Relaxed structures from a DFT study of S on Si's site at the triple Shockley stacking fault (5,3) on (0001) in SiC (P63mc); 4H polytype

They can include metastable forms, forms that only their symmetry keeps from distorting, and reference structures, such as a clean host or a free molecule. Many lattices were held, and may come from another functional. Learned potentials proposed many of the starting structures, and made any amorphous part.

A periodic cell with the fault and a point defect at one site (144 C, 1 S and 143 Si atoms), relaxed in r2SCAN:
288
Lattice="9.2277 -5.3276 0 0 10.6552 0 -1.538 -0.8879 30.1988" pbc="T T T"
Si 4.615 -2.664 0.014
Si 7.691 -2.664 0.014
Si 0.001 0 0.014
Si 3.077 0 0.014
Si 6.153 0 0.014
Si 1.539 2.664 0.014
Si 4.615 2.664 0.014
Si 7.691 2.664 0.014
Si 0.001 5.328 0.014
Si 3.077 5.328 0.014
Si 6.153 5.327 0.014
Si 1.539 7.991 0.014
C 4.615 -2.664 1.906
C 7.691 -2.664 1.906
C 0.001 0 1.906
C 3.077 0 1.906
C 6.153 0 1.906
C 1.539 2.664 1.906
C 4.615 2.664 1.906
C 7.691 2.664 1.906
C 0.001 5.328 1.906
C 3.077 5.327 1.907
C 6.153 5.327 1.906
C 1.539 7.991 1.906
Si 6.153 -3.552 2.528
Si 1.539 -0.888 2.528
Si 4.615 -0.888 2.528
Si 7.691 -0.888 2.528
Si 0.001 1.776 2.528
Si 3.077 1.776 2.528
Si 6.153 1.776 2.528
Si 1.539 4.439 2.528
Si 4.615 4.439 2.528
Si 7.691 4.439 2.528
Si 0.001 7.103 2.528
Si 3.077 7.103 2.528
C 6.153 -3.553 4.414
C 1.539 -0.889 4.414
C 4.615 -0.889 4.414
C 7.691 -0.889 4.414
C 0.001 1.775 4.414
C 3.077 1.775 4.414
C 6.153 1.775 4.414
C 1.539 4.439 4.414
C 4.615 4.439 4.414
C 7.691 4.439 4.414
C 0.001 7.103 4.414
C 3.077 7.103 4.414
Si 7.691 -4.441 5.043
Si 3.077 -1.777 5.044
Si 6.153 -1.777 5.043
Si 1.539 0.887 5.043
Si 4.615 0.887 5.043
Si 7.691 0.887 5.043
Si 0.001 3.551 5.044
Si 3.077 3.551 5.043
Si 6.153 3.551 5.044
Si 1.539 6.215 5.043
Si 4.615 6.214 5.043
Si 0.001 8.879 5.043
C 7.69 -4.441 6.935
C 3.076 -1.778 6.936
C 6.152 -1.777 6.935
C 1.538 0.886 6.935
C 4.614 0.886 6.935
C 7.69 0.887 6.935
C 0 3.551 6.936
C 3.076 3.55 6.935
C 6.152 3.55 6.936
C 1.538 6.215 6.935
C 4.614 6.214 6.935
C 0 8.878 6.935
Si 6.152 -3.553 7.557
Si 1.538 -0.889 7.558
Si 4.615 -0.89 7.558
Si 7.69 -0.889 7.558
Si 0 1.775 7.558
Si 3.076 1.774 7.557
Si 6.151 1.774 7.558
Si 1.538 4.439 7.558
Si 4.613 4.438 7.558
Si 7.69 4.438 7.558
Si 0 7.103 7.557
Si 3.077 7.102 7.558
C 6.152 -3.554 9.443
C 1.538 -0.89 9.445
C 4.615 -0.89 9.445
C 7.689 -0.888 9.445
C 0 1.775 9.445
C 3.075 1.774 9.443
C 6.15 1.773 9.445
C 1.538 4.44 9.445
C 4.612 4.437 9.445
C 7.689 4.438 9.445
C -0.001 7.103 9.443
C 3.077 7.101 9.445
Si 4.616 -2.666 10.069
Si 7.689 -2.663 10.068
Si 0 -0.001 10.068
Si 3.077 -0.002 10.068
Si 6.151 -0.002 10.072
Si 1.538 2.664 10.068
Si 4.611 2.661 10.069
Si 7.688 2.661 10.068
Si 0 5.329 10.069
Si 3.076 5.326 10.072
Si 6.15 5.325 10.068
Si 1.539 7.989 10.068
C 4.618 -2.668 11.956
C 7.69 -2.661 11.954
C 0 -0.001 11.956
C 3.079 -0.003 11.954
C 6.152 -0.001 11.962
C 1.538 2.666 11.954
C 4.61 2.66 11.956
C 7.687 2.66 11.954
C 0 5.331 11.956
C 3.076 5.326 11.962
C 6.149 5.325 11.954
C 1.541 7.988 11.954
Si 7.684 -4.438 12.571
Si 3.081 -1.78 12.575
Si 6.152 -1.777 12.587
Si 1.544 0.89 12.571
Si 4.614 0.886 12.587
Si 7.69 0.887 12.587
Si 6.147 3.548 12.576
Si 0 3.556 12.575
Si 3.076 3.551 12.587
Si 1.538 6.214 12.587
Si 4.614 6.214 12.587
Si 0 8.871 12.571
C 7.677 -4.433 14.455
C 3.081 -1.78 14.46
C 6.15 -1.775 14.479
C 1.552 0.895 14.455
C 4.617 0.888 14.479
C 7.689 0.884 14.479
C 6.148 3.548 14.46
C 0 3.557 14.46
C 3.078 3.553 14.479
C 1.539 6.212 14.479
C 4.612 6.215 14.479
C 0.001 8.863 14.455
Si 1.535 -0.887 15.049
Si 0 1.771 15.049
Si 7.694 4.441 15.049
Si 6.148 -3.55 15.098
Si 4.61 -0.887 15.101
Si 7.691 -0.893 15.101
Si 3.081 1.778 15.098
Si 6.155 1.778 15.101
Si 1.538 4.435 15.101
Si 4.618 4.44 15.101
Si 0 7.097 15.098
Si 3.073 7.105 15.101
C 1.563 -0.902 16.95
C 0.001 1.803 16.95
C 7.667 4.425 16.95
C 6.153 -3.552 16.994
C 4.6 -0.887 16.992
C 7.696 -0.901 16.993
S 0.001 -0.001 17.032
C 3.077 1.775 16.994
C 6.161 1.787 16.993
C 1.533 4.426 16.993
C 4.629 4.441 16.993
C 0.001 7.103 16.994
C 3.068 7.114 16.993
Si 4.609 -2.661 17.637
Si 6.152 -0.001 17.633
Si 4.62 2.667 17.637
Si 0.001 5.32 17.637
Si 3.077 5.327 17.633
Si 7.671 -2.668 17.659
Si 3.082 0.018 17.659
Si 7.704 2.649 17.659
Si 1.558 2.659 17.659
Si 6.147 5.346 17.659
Si 1.525 7.976 17.659
C 4.613 -2.664 19.525
C 7.69 -2.667 19.532
C 3.074 0.001 19.533
C 6.152 0 19.522
C 1.539 2.66 19.533
C 4.616 2.664 19.525
C 7.693 2.665 19.533
C 0.001 5.326 19.525
C 3.077 5.327 19.522
C 6.155 5.329 19.533
C 1.536 7.992 19.533
C 0 -0.001 19.619
Si 6.154 -3.553 20.16
Si 1.502 -0.868 20.156
Si 4.611 -0.888 20.155
Si 7.691 -0.892 20.155
Si 0 1.734 20.155
Si 3.075 1.775 20.16
Si 6.155 1.778 20.156
Si 1.537 4.436 20.155
Si 4.618 4.44 20.156
Si 7.726 4.46 20.156
Si 0.001 7.104 20.16
Si 3.074 7.105 20.156
C 6.152 -3.553 22.041
C 4.615 -0.89 22.039
C 7.69 -0.887 22.039
C 3.075 1.775 22.041
C 6.15 1.774 22.039
C 1.538 4.441 22.039
C 4.612 4.438 22.04
C 0 7.103 22.042
C 3.078 7.102 22.039
C 1.55 -0.896 22.055
C 0 1.79 22.054
C 7.677 4.432 22.055
Si 7.695 -4.443 22.667
Si 3.077 -1.777 22.671
Si 6.153 -1.777 22.666
Si 1.533 0.885 22.667
Si 4.613 0.886 22.666
Si 7.689 0.889 22.666
Si 0 3.552 22.671
Si 3.074 3.551 22.666
Si 6.151 3.551 22.672
Si 1.538 6.216 22.666
Si 4.615 6.214 22.666
Si 0 8.884 22.667
C 7.689 -4.44 24.555
C 3.081 -1.779 24.557
C 6.153 -1.776 24.552
C 1.539 0.888 24.555
C 4.613 0.887 24.552
C 7.689 0.888 24.552
C 6.147 3.549 24.558
C 0 3.557 24.557
C 3.075 3.551 24.552
C 1.539 6.216 24.552
C 4.614 6.214 24.552
C 0 8.878 24.556
Si 4.616 -2.665 25.184
Si 7.691 -2.664 25.183
Si 0 0 25.183
Si 3.076 -0.002 25.183
Si 6.152 0 25.182
Si 1.537 2.664 25.183
Si 4.612 2.662 25.184
Si 7.689 2.664 25.183
Si 0 5.33 25.184
Si 3.076 5.327 25.182
Si 6.152 5.326 25.183
Si 1.539 7.992 25.183
C 4.616 -2.665 27.076
C 7.691 -2.663 27.075
C 0.001 0 27.075
C 3.077 -0.001 27.075
C 6.152 0 27.074
C 1.538 2.664 27.075
C 4.613 2.663 27.076
C 7.69 2.664 27.075
C 0.001 5.329 27.076
C 3.076 5.327 27.074
C 6.152 5.327 27.075
C 1.539 7.991 27.076
Si 7.69 -4.44 27.697
Si 3.077 -1.776 27.697
Si 6.153 -1.776 27.698
Si 1.539 0.888 27.697
Si 4.614 0.887 27.698
Si 7.69 0.888 27.698
Si 0.001 3.553 27.697
Si 3.076 3.552 27.698
Si 6.152 3.551 27.697
Si 1.539 6.216 27.698
Si 4.615 6.215 27.698
Si 0.001 8.879 27.697
C 7.691 -4.44 29.583
C 3.077 -1.776 29.583
C 6.153 -1.776 29.584
C 1.539 0.888 29.583
C 4.615 0.887 29.584
C 7.69 0.888 29.584
C 0.001 3.552 29.583
C 3.077 3.552 29.584
C 6.153 3.551 29.583
C 1.539 6.215 29.584
C 4.615 6.215 29.584
C 0.001 8.879 29.583

A periodic cell with the fault and a point defect at one site (144 C, 1 S and 143 Si atoms), relaxed in r2SCAN:
288
Lattice="9.2277 -5.3276 0 0 10.6552 0 -1.538 -0.8879 30.1988" pbc="T T T"
Si 4.614 -2.665 0.008
Si 7.69 -2.665 0.008
Si 0 -0.001 0.008
Si 3.076 -0.001 0.008
Si 6.152 -0.001 0.007
Si 1.538 2.663 0.008
Si 4.614 2.663 0.007
Si 7.69 2.663 0.008
Si 0 5.327 0.008
Si 3.076 5.326 0.007
Si 6.152 5.326 0.008
Si 1.538 7.99 0.008
C 4.612 -2.667 1.9
C 7.687 -2.667 1.899
C -0.002 -0.003 1.899
C 3.073 -0.003 1.899
C 6.149 -0.003 1.899
C 1.535 2.661 1.899
C 4.611 2.661 1.899
C 7.688 2.661 1.899
C -0.002 5.325 1.899
C 3.074 5.325 1.899
C 6.15 5.325 1.899
C 1.536 7.989 1.899
Si 6.149 -3.555 2.525
Si 1.535 -0.891 2.525
Si 4.611 -0.891 2.525
Si 7.687 -0.891 2.525
Si -0.003 1.773 2.525
Si 3.073 1.773 2.525
Si 6.149 1.773 2.525
Si 1.535 4.437 2.525
Si 4.611 4.437 2.525
Si 7.687 4.437 2.525
Si -0.003 7.1 2.525
Si 3.073 7.1 2.525
C 6.146 -3.556 4.411
C 1.532 -0.893 4.41
C 4.608 -0.893 4.41
C 7.684 -0.893 4.41
C -0.006 1.771 4.41
C 3.07 1.771 4.41
C 6.146 1.771 4.41
C 1.532 4.435 4.41
C 4.608 4.435 4.41
C 7.684 4.435 4.411
C -0.006 7.099 4.411
C 3.07 7.099 4.41
Si 7.683 -4.445 5.043
Si 3.069 -1.781 5.043
Si 6.145 -1.781 5.043
Si 1.531 0.882 5.042
Si 4.607 0.883 5.043
Si 7.683 0.883 5.043
Si -0.007 3.547 5.043
Si 3.069 3.547 5.043
Si 6.145 3.547 5.042
Si 1.532 6.21 5.043
Si 4.607 6.21 5.043
Si -0.007 8.874 5.043
C 7.679 -4.447 6.935
C 3.066 -1.783 6.935
C 6.142 -1.783 6.935
C 1.527 0.88 6.933
C 4.603 0.88 6.934
C 7.68 0.88 6.935
C -0.01 3.545 6.935
C 3.065 3.545 6.934
C 6.142 3.545 6.934
C 1.528 6.208 6.935
C 4.604 6.209 6.935
C -0.01 8.872 6.935
Si 6.141 -3.559 7.562
Si 1.527 -0.896 7.561
Si 4.603 -0.895 7.561
Si 7.68 -0.895 7.561
Si -0.011 1.768 7.561
Si 3.064 1.768 7.559
Si 6.141 1.768 7.56
Si 1.528 4.432 7.561
Si 4.603 4.432 7.559
Si 7.679 4.432 7.561
Si -0.01 7.095 7.562
Si 3.066 7.096 7.561
C 6.138 -3.56 9.448
C 1.524 -0.897 9.447
C 4.601 -0.896 9.448
C 7.677 -0.897 9.448
C -0.014 1.767 9.447
C 3.061 1.766 9.443
C 6.138 1.767 9.444
C 1.525 4.431 9.448
C 4.6 4.431 9.444
C 7.676 4.431 9.447
C -0.013 7.094 9.448
C 3.063 7.095 9.448
Si 4.6 -2.672 10.077
Si 7.676 -2.673 10.076
Si -0.014 -0.009 10.074
Si 3.062 -0.009 10.073
Si 6.139 -0.008 10.075
Si 1.524 2.654 10.073
Si 4.598 2.654 10.07
Si 7.676 2.654 10.074
Si -0.013 5.317 10.077
Si 3.063 5.319 10.075
Si 6.137 5.319 10.074
Si 1.524 7.983 10.076
C 4.597 -2.671 11.967
C 7.675 -2.675 11.964
C -0.016 -0.01 11.961
C 3.06 -0.01 11.962
C 6.138 -0.009 11.961
C 1.522 2.653 11.962
C 4.594 2.651 11.952
C 7.673 2.652 11.959
C -0.014 5.315 11.967
C 3.062 5.319 11.961
C 6.134 5.317 11.959
C 1.521 7.983 11.964
Si 7.671 -4.455 12.59
Si 3.058 -1.783 12.592
Si 6.137 -1.784 12.591
Si 1.521 0.878 12.584
Si 4.599 0.879 12.586
Si 7.675 0.879 12.591
Si -0.014 3.538 12.592
Si 3.061 3.542 12.586
Si 6.13 3.538 12.584
Si 1.524 6.206 12.591
Si 4.599 6.206 12.591
Si -0.022 8.869 12.59
C 7.671 -4.457 14.475
C 3.057 -1.778 14.49
C 6.139 -1.785 14.477
C 1.524 0.879 14.479
C 4.6 0.877 14.472
C 7.678 0.877 14.479
C -0.011 3.535 14.49
C 3.06 3.544 14.472
C 6.126 3.536 14.452
C 1.525 6.208 14.477
C 4.599 6.21 14.479
C -0.024 8.871 14.475
Si 6.142 -3.562 15.105
Si 1.502 -0.896 15.079
Si 4.605 -0.893 15.106
Si 7.678 -0.899 15.105
Si -0.024 1.748 15.079
Si 3.073 1.773 15.099
Si 6.137 1.77 15.102
Si 1.53 4.433 15.106
Si 4.602 4.429 15.102
Si 7.658 4.421 15.139
Si -0.013 7.099 15.105
Si 3.061 7.098 15.105
C 7.582 4.377 16.948
C 6.14 -3.563 16.991
C 1.584 -0.885 16.989
C 4.625 -0.897 16.992
C 7.698 -0.911 16.993
C 6.143 1.744 16.988
C 0.025 1.813 16.989
C 3.091 1.784 16.981
C 4.582 4.447 16.988
C 1.536 4.453 16.992
C -0.015 7.098 16.991
C 3.061 7.121 16.993
Si 4.61 -2.666 17.621
Si 7.66 -2.682 17.629
Si 3.116 0.024 17.633
Si 6.157 -0.013 17.617
Si 1.579 2.686 17.633
Si 4.626 2.67 17.607
Si 7.669 2.689 17.59
Si -0.004 5.325 17.621
Si 3.068 5.338 17.617
Si 6.164 5.296 17.59
Si 1.508 7.974 17.629
S 0.48 0.277 17.807
C 4.621 -2.661 19.516
C 7.699 -2.668 19.518
C 0.05 0.028 19.523
C 3.105 0.004 19.521
C 6.164 -0.002 19.513
C 1.556 2.686 19.521
C 4.623 2.668 19.507
C 7.694 2.659 19.497
C 0.006 5.332 19.516
C 3.08 5.338 19.513
C 6.15 5.333 19.497
C 1.539 8.001 19.518
Si 6.155 -3.559 20.135
Si 4.636 -0.889 20.144
Si 7.698 -0.883 20.138
Si 3.092 1.785 20.141
Si 6.16 1.778 20.128
Si 4.62 4.445 20.128
Si 7.675 4.431 20.082
Si 1.548 4.459 20.144
Si -0.004 7.109 20.135
Si 3.085 7.107 20.138
Si 1.596 -0.893 20.167
Si 0.025 1.828 20.167
C 6.159 -3.55 22.023
C 1.549 -0.883 22.035
C 4.625 -0.886 22.03
C 7.698 -0.886 22.026
C 0.01 1.782 22.035
C 3.086 1.781 22.027
C 6.16 1.779 22.019
C 1.546 4.447 22.03
C 4.622 4.444 22.019
C 7.709 4.451 21.991
C 0.006 7.107 22.023
C 3.082 7.109 22.026
Si 7.695 -4.438 22.645
Si 6.164 3.558 22.636
Si 0.004 8.882 22.646
Si 3.09 -1.775 22.66
Si 6.161 -1.775 22.654
Si 1.552 0.895 22.659
Si 4.625 0.892 22.652
Si 7.695 0.892 22.65
Si 0.009 3.563 22.66
Si 3.086 3.558 22.652
Si 1.544 6.222 22.654
Si 4.621 6.218 22.65
C 7.696 -4.439 24.533
C 3.082 -1.773 24.542
C 6.158 -1.775 24.54
C 1.545 0.891 24.541
C 4.621 0.891 24.538
C 7.695 0.89 24.537
C 0.006 3.555 24.542
C 3.083 3.555 24.538
C 6.162 3.557 24.527
C 1.543 6.22 24.54
C 4.619 6.218 24.537
C 0.005 8.883 24.533
Si 4.62 -2.663 25.172
Si 7.695 -2.663 25.17
Si 0.005 0.002 25.169
Si 3.083 0.003 25.172
Si 6.158 0.002 25.171
Si 1.545 2.667 25.172
Si 4.622 2.668 25.166
Si 7.695 2.667 25.167
Si 0.005 5.331 25.172
Si 3.081 5.331 25.171
Si 6.158 5.33 25.167
Si 1.542 7.995 25.171
C 4.617 -2.663 27.063
C 7.693 -2.664 27.062
C 0.003 0.001 27.061
C 3.08 0.001 27.063
C 6.155 0 27.063
C 1.542 2.665 27.063
C 4.619 2.666 27.06
C 7.693 2.665 27.06
C 0.003 5.329 27.063
C 3.079 5.329 27.063
C 6.155 5.328 27.06
C 1.54 7.993 27.062
Si 7.693 -4.44 27.688
Si 3.079 -1.775 27.688
Si 6.155 -1.776 27.688
Si 1.541 0.888 27.688
Si 4.618 0.889 27.688
Si 7.692 0.889 27.688
Si 0.003 3.552 27.688
Si 3.08 3.553 27.687
Si 6.155 3.553 27.687
Si 1.541 6.216 27.688
Si 4.617 6.216 27.688
Si 0.002 8.88 27.688
C 7.69 -4.441 29.574
C 3.077 -1.777 29.574
C 6.153 -1.777 29.574
C 1.539 0.887 29.574
C 4.615 0.887 29.573
C 7.69 0.887 29.574
C 0.001 3.551 29.574
C 3.077 3.551 29.573
C 6.153 3.551 29.573
C 1.539 6.215 29.574
C 4.615 6.214 29.574
C 0.001 8.878 29.574

A periodic cell with the fault and a point defect at one site (144 C, 1 S and 143 Si atoms), relaxed in r2SCAN:
288
Lattice="9.2277 -5.3276 0 0 10.6552 0 -1.538 -0.8879 30.1988" pbc="T T T"
Si 7.691 -2.667 0.008
Si 3.077 -0.002 0.008
Si 6.153 -0.003 0.008
Si 1.539 2.661 0.007
Si 4.615 2.661 0.008
Si 7.691 2.661 0.008
Si 0.001 5.325 0.008
Si 3.077 5.325 0.008
Si 6.153 5.325 0.008
Si 1.539 7.989 0.008
Si 4.615 7.989 0.008
Si 0.001 10.653 0.008
C 4.615 -2.663 1.899
C 7.691 -2.663 1.9
C 0.001 0.001 1.899
C 3.077 0.001 1.899
C 6.153 0.001 1.9
C 1.539 2.664 1.899
C 4.615 2.664 1.899
C 7.691 2.664 1.899
C 0.001 5.328 1.899
C 3.077 5.328 1.899
C 6.153 5.328 1.899
C 1.539 7.992 1.899
Si 6.153 -3.551 2.525
Si 1.539 -0.887 2.525
Si 4.615 -0.887 2.525
Si 7.691 -0.887 2.525
Si 0.001 1.777 2.525
Si 3.077 1.777 2.525
Si 6.153 1.777 2.525
Si 1.539 4.441 2.525
Si 4.615 4.441 2.525
Si 7.691 4.441 2.525
Si 0.001 7.105 2.525
Si 3.077 7.105 2.525
C 6.153 -3.548 4.41
C 1.539 -0.884 4.41
C 4.615 -0.884 4.411
C 7.69 -0.884 4.41
C 0.001 1.78 4.411
C 3.077 1.78 4.41
C 6.153 1.78 4.41
C 1.539 4.444 4.41
C 4.615 4.444 4.411
C 7.69 4.444 4.41
C 0.001 7.108 4.41
C 3.077 7.108 4.41
Si 7.69 -4.435 5.043
Si 3.077 -1.771 5.043
Si 6.152 -1.771 5.043
Si 1.539 0.893 5.043
Si 4.615 0.893 5.043
Si 7.69 0.893 5.043
Si 0.001 3.556 5.043
Si 3.077 3.556 5.043
Si 6.153 3.556 5.043
Si 1.539 6.22 5.043
Si 4.615 6.22 5.043
Si 0.001 8.885 5.043
C 7.689 -4.432 6.935
C 3.076 -1.769 6.935
C 6.151 -1.769 6.935
C 1.538 0.896 6.935
C 4.614 0.895 6.935
C 7.69 0.896 6.934
C 0 3.559 6.934
C 3.076 3.559 6.935
C 6.152 3.559 6.935
C 1.538 6.223 6.934
C 4.614 6.223 6.935
C 0 8.888 6.934
Si 6.151 -3.544 7.562
Si 1.538 -0.88 7.561
Si 4.614 -0.88 7.561
Si 7.69 -0.88 7.56
Si 0 1.784 7.561
Si 3.077 1.784 7.562
Si 6.152 1.784 7.561
Si 1.538 4.448 7.56
Si 4.614 4.447 7.561
Si 7.69 4.448 7.561
Si 0 7.113 7.559
Si 3.076 7.111 7.561
C 6.151 -3.541 9.448
C 1.538 -0.877 9.447
C 4.614 -0.878 9.448
C 7.69 -0.877 9.445
C 0 1.787 9.446
C 3.077 1.786 9.448
C 6.153 1.786 9.448
C 4.615 4.45 9.448
C 1.539 4.451 9.445
C 7.69 4.451 9.447
C 0 7.116 9.443
C 3.076 7.114 9.448
Si 4.613 -2.653 10.077
Si 7.69 -2.652 10.074
Si 0.001 0.012 10.074
Si 3.076 0.011 10.076
Si 6.153 0.01 10.075
Si 1.539 2.676 10.074
Si 4.616 2.675 10.077
Si 7.691 2.675 10.073
Si 0.001 5.341 10.07
Si 3.076 5.337 10.075
Si 6.153 5.338 10.076
Si 1.538 8.003 10.073
C 4.611 -2.651 11.966
C 7.69 -2.648 11.958
C 0 0.014 11.961
C 3.075 0.013 11.964
C 6.152 0.012 11.961
C 1.539 2.679 11.958
C 4.617 2.677 11.966
C 7.691 2.678 11.961
C 0 5.346 11.951
C 3.077 5.339 11.961
C 6.154 5.341 11.964
C 1.538 8.005 11.961
Si 7.693 -4.421 12.59
Si 3.073 -1.762 12.592
Si 6.152 -1.763 12.591
Si 1.535 0.907 12.59
Si 4.614 0.9 12.59
Si 7.69 0.9 12.586
Si 0 3.572 12.584
Si 3.076 3.564 12.591
Si 6.155 3.566 12.592
Si 1.538 6.228 12.586
Si 4.614 6.227 12.59
Si 0 8.894 12.583
C 7.695 -4.418 14.475
C 3.068 -1.762 14.489
C 6.149 -1.764 14.479
C 1.533 0.909 14.475
C 4.614 0.899 14.477
C 7.688 0.902 14.471
C 0 3.577 14.452
C 3.079 3.563 14.479
C 6.16 3.565 14.489
C 1.54 6.229 14.471
C 4.615 6.227 14.477
C 0 8.892 14.479
Si 6.155 -3.542 15.105
Si 1.527 -0.857 15.078
Si 4.611 -0.876 15.104
Si 7.693 -0.877 15.102
Si 0.001 1.809 15.138
Si 3.073 1.786 15.105
Si 6.153 1.782 15.106
Si 1.535 4.451 15.102
Si 4.617 4.452 15.104
Si 7.701 4.471 15.078
Si 0 7.104 15.098
Si 3.075 7.11 15.106
C 0.001 1.898 16.948
C 6.156 -3.54 16.991
C 1.559 -0.933 16.989
C 4.591 -0.887 16.993
C 7.667 -0.868 16.988
C 3.073 1.788 16.991
C 6.139 1.767 16.992
C 4.638 4.44 16.993
C 7.67 4.395 16.989
C 1.562 4.46 16.988
C 0 7.083 16.98
C 3.089 7.095 16.992
Si 4.614 -2.663 17.62
Si 7.722 -2.662 17.59
Si 3.076 0.031 17.629
Si 6.139 -0.002 17.617
Si 7.69 2.613 17.633
Si 1.506 2.666 17.59
Si 4.614 2.664 17.621
Si 0 5.311 17.606
Si 3.089 5.326 17.617
Si 6.153 5.359 17.629
Si 1.538 7.941 17.633
S 0 -0.556 17.806
C 4.615 -2.675 19.515
C 7.684 -2.669 19.497
C 0 -0.061 19.523
C 3.067 -0.01 19.518
C 6.144 -0.013 19.513
C 7.679 2.633 19.521
C 1.544 2.659 19.497
C 4.613 2.653 19.516
C 0 5.314 19.506
C 3.084 5.315 19.513
C 6.161 5.318 19.518
C 1.549 7.96 19.521
Si 6.159 -3.555 20.135
Si 4.615 -0.902 20.138
Si 7.688 -0.9 20.128
Si 0 1.789 20.083
Si 3.069 1.773 20.135
Si 6.14 1.753 20.144
Si 1.54 4.427 20.128
Si 4.613 4.426 20.138
Si 0 7.081 20.14
Si 3.088 7.081 20.144
Si 1.571 -0.94 20.167
Si 7.657 4.388 20.167
C 6.153 -3.564 22.023
C 1.538 -0.905 22.035
C 4.612 -0.901 22.026
C 7.689 -0.902 22.019
C 0 1.749 21.992
C 3.075 1.764 22.023
C 6.148 1.76 22.03
C 1.538 4.426 22.019
C 4.616 4.427 22.026
C 7.689 4.423 22.035
C 0 7.088 22.027
C 3.079 7.088 22.03
Si 7.69 -4.449 22.646
Si 1.537 0.878 22.646
Si 0 3.534 22.636
Si 3.082 -1.794 22.659
Si 6.153 -1.788 22.65
Si 4.61 0.875 22.654
Si 7.688 0.871 22.652
Si 3.075 3.54 22.65
Si 6.146 3.534 22.659
Si 1.539 6.199 22.652
Si 4.617 6.202 22.654
Si 0 8.859 22.659
C 7.692 -4.45 24.533
C 3.076 -1.787 24.542
C 6.152 -1.786 24.537
C 1.537 0.878 24.533
C 4.612 0.877 24.54
C 7.69 0.876 24.538
C 0 3.537 24.528
C 3.076 3.542 24.537
C 6.152 3.54 24.542
C 1.538 6.204 24.538
C 4.616 6.205 24.54
C 0 8.867 24.541
Si 4.616 -2.674 25.172
Si 7.691 -2.674 25.167
Si 0 -0.009 25.169
Si 3.075 -0.009 25.17
Si 6.151 -0.01 25.17
Si 1.538 2.654 25.167
Si 4.613 2.654 25.172
Si 7.69 2.652 25.172
Si 0 5.314 25.166
Si 3.077 5.317 25.17
Si 6.154 5.318 25.17
Si 1.539 7.979 25.172
C 4.615 -2.671 27.063
C 7.691 -2.671 27.06
C 0.001 -0.007 27.061
C 3.075 -0.007 27.062
C 6.152 -0.007 27.062
C 1.538 2.657 27.06
C 4.614 2.657 27.063
C 7.69 2.656 27.063
C 0.001 5.319 27.06
C 3.077 5.321 27.062
C 6.153 5.321 27.062
C 1.539 7.984 27.063
Si 7.691 -4.446 27.687
Si 3.076 -1.782 27.688
Si 6.153 -1.782 27.688
Si 1.538 0.882 27.688
Si 4.614 0.881 27.688
Si 7.691 0.88 27.688
Si 0.001 3.545 27.687
Si 3.076 3.545 27.688
Si 6.153 3.545 27.688
Si 1.538 6.208 27.688
Si 4.615 6.209 27.688
Si 0.001 8.873 27.688
C 7.691 -4.443 29.573
C 3.077 -1.779 29.574
C 6.153 -1.779 29.574
C 1.539 0.885 29.573
C 4.615 0.884 29.574
C 7.691 0.884 29.574
C 0.001 3.548 29.573
C 3.077 3.548 29.574
C 6.153 3.548 29.574
C 1.539 6.212 29.573
C 4.615 6.212 29.574
C 0.001 8.876 29.574
